Relaxed structures: P-3m1 Ti2O(10-10) on F-43m BP(110)

6 cells of Ti2O(10-10) on 6 of BP(110), with [1-210] along [001]; the film is strained by +2.4% and −0.2% in the plane and −0.4% along its normal. The learned potential PET-MAD placed the film on the substrate, for up to three pairs of terminations. DFT then relaxed up to 6 Å on each side of the interface, with the rest of the substrate held and the rest of the film rigid, and the same atoms of each slab alone.

The interface (84 B, 30 O, 84 P and 60 Ti atoms), relaxed in r2SCAN+rVV10:
258
Lattice="0 9.0539 0 -9.6031 0 0 0 0 48" pbc="T T F"
P -6.402 1.087 6.999
P -3.201 1.087 6.999
P 0.001 1.087 6.999
P -6.402 5.614 6.999
P -3.201 5.614 6.999
P 0.001 5.614 6.999
B -8.002 2.029 7.47
B -4.801 2.029 7.47
B -1.599 2.029 7.47
B -8.002 6.556 7.47
B -4.801 6.556 7.47
B -1.599 6.556 7.47
B -6.402 0.004 8.718
B -3.201 0.004 8.718
B 0 0.004 8.718
P -8.002 3.427 8.741
P -4.801 3.427 8.741
P -1.6 3.427 8.741
B -6.402 4.531 8.718
B -3.201 4.531 8.718
B 0 4.531 8.718
P -8.002 7.954 8.741
P -4.801 7.954 8.741
P -1.6 7.954 8.741
P -6.401 1.128 10.338
P -3.2 1.128 10.338
P 0.001 1.128 10.338
P -6.401 5.655 10.338
P -3.2 5.655 10.338
P 0.001 5.655 10.338
B -8.002 2.262 10.351
B -4.801 2.262 10.351
B -1.599 2.262 10.351
B -8.002 6.789 10.351
B -4.801 6.789 10.351
B -1.599 6.789 10.351
B -6.402 0 11.945
B -3.201 0 11.945
B 0 0 11.945
P -8.003 3.395 11.945
P -4.802 3.395 11.945
P -1.601 3.395 11.945
B -6.402 4.527 11.945
B -3.201 4.527 11.945
B 0 4.527 11.945
P -8.003 7.922 11.945
P -4.802 7.922 11.945
P -1.601 7.922 11.945
P -6.402 1.132 13.545
P -3.201 1.132 13.545
P 0 1.132 13.545
B -8.003 2.264 13.545
B -4.802 2.264 13.545
B -1.601 2.264 13.545
P -6.402 5.659 13.545
P -3.201 5.659 13.545
P 0 5.659 13.545
B -8.003 6.79 13.545
B -4.802 6.79 13.545
B -1.601 6.79 13.545
B -6.402 0 15.146
B -3.201 0 15.146
B 0 0 15.146
P -8.003 3.395 15.146
P -4.802 3.395 15.146
P -1.601 3.395 15.146
B -6.402 4.527 15.146
B -3.201 4.527 15.146
B 0 4.527 15.146
P -8.003 7.922 15.146
P -4.802 7.922 15.146
P -1.601 7.922 15.146
P -6.402 1.132 16.746
P -3.201 1.132 16.746
P 0 1.132 16.746
B -8.003 2.264 16.746
B -4.802 2.264 16.746
B -1.601 2.264 16.746
P -6.402 5.659 16.746
P -3.201 5.659 16.746
P 0 5.659 16.746
B -8.003 6.79 16.746
B -4.802 6.79 16.746
B -1.601 6.79 16.746
B -6.402 0 18.347
B -3.201 0 18.347
B 0 0 18.347
P -8.003 3.395 18.347
P -4.802 3.395 18.347
P -1.601 3.395 18.347
B -6.402 4.527 18.347
B -3.201 4.527 18.347
B 0 4.527 18.347
P -8.003 7.922 18.347
P -4.802 7.922 18.347
P -1.601 7.922 18.347
P -6.402 1.132 19.947
P -3.201 1.132 19.947
P 0 1.132 19.947
B -8.003 2.264 19.947
B -4.802 2.264 19.947
B -1.601 2.264 19.947
P -6.402 5.659 19.947
P -3.201 5.659 19.947
P 0 5.659 19.947
B -8.003 6.79 19.947
B -4.802 6.79 19.947
B -1.601 6.79 19.947
B -6.402 0 21.548
B -3.201 0 21.548
B 0 0 21.548
P -8.003 3.395 21.548
P -4.802 3.395 21.548
P -1.601 3.395 21.548
B -6.402 4.527 21.548
B -3.201 4.527 21.548
B 0 4.527 21.548
P -8.003 7.922 21.548
P -4.802 7.922 21.548
P -1.601 7.922 21.548
P -3.199 1.136 23.145
B -4.8 2.258 23.13
B -1.599 2.265 23.145
P -6.401 5.658 23.149
P -0.001 5.659 23.141
B -8.004 6.784 23.134
B -4.8 6.791 23.15
B -1.601 6.791 23.15
P -9.602 1.131 23.167
P -6.405 1.131 23.159
B -8.003 2.271 23.169
P -3.2 5.651 23.179
B -3.2 0.011 24.745
P -4.811 3.378 24.722
P -1.579 3.386 24.749
B -6.382 4.526 24.746
B -0.011 4.536 24.737
P -8.003 7.908 24.73
P -4.794 7.93 24.748
P -8.003 3.409 24.792
B -3.2 4.51 24.811
P -1.62 7.928 24.751
B -9.594 9.045 24.775
B -6.424 9.045 24.759
P -3.181 1.182 26.326
B -4.851 2.184 26.257
B -1.551 2.245 26.336
P -6.363 5.655 26.35
P -0.04 5.697 26.314
B -7.985 6.709 26.258
B -4.762 6.816 26.349
P -9.542 1.087 26.439
P -6.467 1.079 26.407
B -8.006 2.3 26.426
B -1.658 6.817 26.355
P -3.221 5.619 26.481
P -4.882 3.236 27.829
P -1.674 3.348 27.939
B -0.054 4.73 27.929
P -7.939 7.61 27.947
P -4.684 8.087 27.912
B -3.165 0.314 28.029
B -6.426 4.668 28.006
P -1.651 8.021 27.96
B -9.436 8.871 27.994
B -6.481 8.958 28.015
P -8.081 3.509 28.098
B -3.353 4.411 28.118
Ti -0.715 1.087 29.54
Ti -5.349 1.055 29.606
Ti -5.444 6.78 29.685
Ti -0.496 6.86 29.704
Ti -5.28 4.031 29.921
Ti -0.406 3.99 29.889
Ti -2.995 2.547 29.988
Ti -7.765 5.48 29.963
Ti -3.141 8.412 30.119
Ti -7.963 8.644 30.151
Ti -3.062 5.514 30.323
Ti -7.905 2.432 30.377
O -6.75 0.943 31.187
O -1.975 0.975 31.156
O -1.967 3.96 31.239
O -6.787 7.001 31.19
O -1.962 7.032 31.201
O -6.786 3.993 31.259
Ti -5.513 8.507 32.027
Ti -0.716 8.531 32.01
Ti -5.528 2.44 32.096
Ti -0.703 2.445 32.088
Ti -5.506 5.522 32.131
Ti -0.744 5.528 32.096
Ti -3.303 0.96 32.715
Ti -8.118 7.011 32.727
Ti -8.087 0.949 32.841
Ti -8.134 4.006 32.785
Ti -3.321 3.962 32.775
Ti -3.293 7.02 32.809
O -6.854 2.488 33.727
O -2.061 2.473 33.696
O -6.875 5.504 33.711
O -2.06 5.491 33.73
O -6.844 8.497 33.691
O -2.043 8.532 33.684
Ti -0.763 0.969 34.549
Ti -5.553 0.966 34.555
Ti -5.567 3.988 34.57
Ti -0.767 3.997 34.566
Ti -5.563 7.024 34.555
Ti -0.755 7.028 34.554
Ti -8.167 2.464 35.354
Ti -3.366 2.464 35.354
Ti -8.167 5.482 35.354
Ti -3.366 5.482 35.354
Ti -8.167 8.5 35.354
Ti -3.366 8.5 35.354
O -6.886 0.992 36.211
O -2.084 0.992 36.211
O -6.886 4.01 36.211
O -2.084 4.01 36.211
O -6.886 7.028 36.211
O -2.084 7.028 36.211
Ti -5.622 2.514 37.062
Ti -0.82 2.514 37.062
Ti -5.622 5.532 37.062
Ti -0.82 5.532 37.062
Ti -5.622 8.55 37.062
Ti -0.82 8.55 37.062
Ti -8.191 0.98 37.854
Ti -3.389 0.98 37.854
Ti -8.191 3.998 37.854
Ti -3.389 3.998 37.854
Ti -8.191 7.016 37.854
Ti -3.389 7.016 37.854
O -6.9 2.506 38.731
O -2.098 2.506 38.731
O -6.9 5.524 38.731
O -2.098 5.524 38.731
O -6.9 8.542 38.731
O -2.098 8.542 38.731
Ti -5.61 1.012 39.666
Ti -0.808 1.012 39.666
Ti -5.61 4.03 39.666
Ti -0.808 4.03 39.666
Ti -5.61 7.048 39.666
Ti -0.808 7.048 39.666
Ti -8.05 2.51 40.387
Ti -3.249 2.51 40.387
Ti -8.05 5.528 40.387
Ti -3.249 5.528 40.387
Ti -8.05 8.546 40.387
Ti -3.249 8.546 40.387
O -7.042 1.002 41.046
O -2.241 1.002 41.046
O -7.042 4.02 41.046
O -2.241 4.02 41.046
O -7.042 7.038 41.046
O -2.241 7.038 41.046

The strained slab of P-3m1 Ti2O(10-10) alone (30 O and 60 Ti atoms), relaxed in r2SCAN+rVV10:
90
Lattice="0 9.0539 0 -9.6031 0 0 0 0 25.6" pbc="T T F"
Ti -5.607 1.023 6.995
Ti -0.806 1.024 6.995
Ti -5.607 4.041 6.995
Ti -0.806 4.041 6.995
Ti -5.607 7.06 6.995
Ti -0.806 7.059 6.995
Ti -8.105 2.531 7.814
Ti -3.304 2.531 7.814
Ti -8.106 5.549 7.814
Ti -3.304 5.549 7.814
Ti -8.106 8.567 7.814
Ti -3.304 8.567 7.814
O -6.845 1.023 8.632
O -2.043 1.023 8.632
O -6.845 4.041 8.632
O -2.043 4.041 8.632
O -6.845 7.059 8.632
O -2.043 7.059 8.632
Ti -5.566 2.533 9.47
Ti -0.764 2.533 9.47
Ti -5.566 5.551 9.47
Ti -0.764 5.551 9.47
Ti -5.566 8.569 9.47
Ti -0.764 8.569 9.47
Ti -8.129 1.02 10.334
Ti -3.328 1.02 10.334
Ti -8.129 4.038 10.334
Ti -3.328 4.038 10.334
Ti -8.129 7.056 10.334
Ti -3.328 7.056 10.334
O -6.852 2.533 11.164
O -2.051 2.533 11.163
O -6.852 5.551 11.164
O -2.051 5.551 11.164
O -6.852 8.569 11.164
O -2.051 8.569 11.163
Ti -5.574 1.031 12.014
Ti -0.773 1.031 12.014
Ti -5.574 4.049 12.014
Ti -0.773 4.049 12.014
Ti -5.574 7.067 12.014
Ti -0.773 7.067 12.014
Ti -8.159 2.516 12.843
Ti -3.357 2.516 12.843
Ti -8.159 5.534 12.843
Ti -3.357 5.534 12.843
Ti -8.159 8.552 12.843
Ti -3.357 8.552 12.843
O -6.878 1.044 13.7
O -2.076 1.044 13.7
O -6.878 4.062 13.7
O -2.076 4.062 13.7
O -6.878 7.08 13.7
O -2.076 7.08 13.7
Ti -5.613 2.566 14.551
Ti -0.812 2.566 14.551
Ti -5.613 5.584 14.551
Ti -0.812 5.584 14.551
Ti -5.613 8.602 14.551
Ti -0.812 8.602 14.551
Ti -8.182 1.032 15.343
Ti -3.381 1.032 15.343
Ti -8.182 4.05 15.343
Ti -3.381 4.05 15.343
Ti -8.182 7.068 15.343
Ti -3.381 7.068 15.343
O -6.892 2.558 16.221
O -2.09 2.558 16.221
O -6.892 5.576 16.221
O -2.09 5.576 16.221
O -6.892 8.594 16.221
O -2.09 8.594 16.221
Ti -5.602 1.064 17.155
Ti -0.8 1.064 17.155
Ti -5.602 4.082 17.155
Ti -0.8 4.082 17.155
Ti -5.602 7.1 17.155
Ti -0.8 7.1 17.155
Ti -8.042 2.562 17.876
Ti -3.24 2.562 17.876
Ti -8.042 5.58 17.876
Ti -3.24 5.58 17.876
Ti -8.042 8.598 17.876
Ti -3.24 8.598 17.876
O -7.034 1.053 18.535
O -2.232 1.053 18.535
O -7.034 4.071 18.535
O -2.232 4.071 18.535
O -7.034 7.089 18.535
O -2.232 7.089 18.535
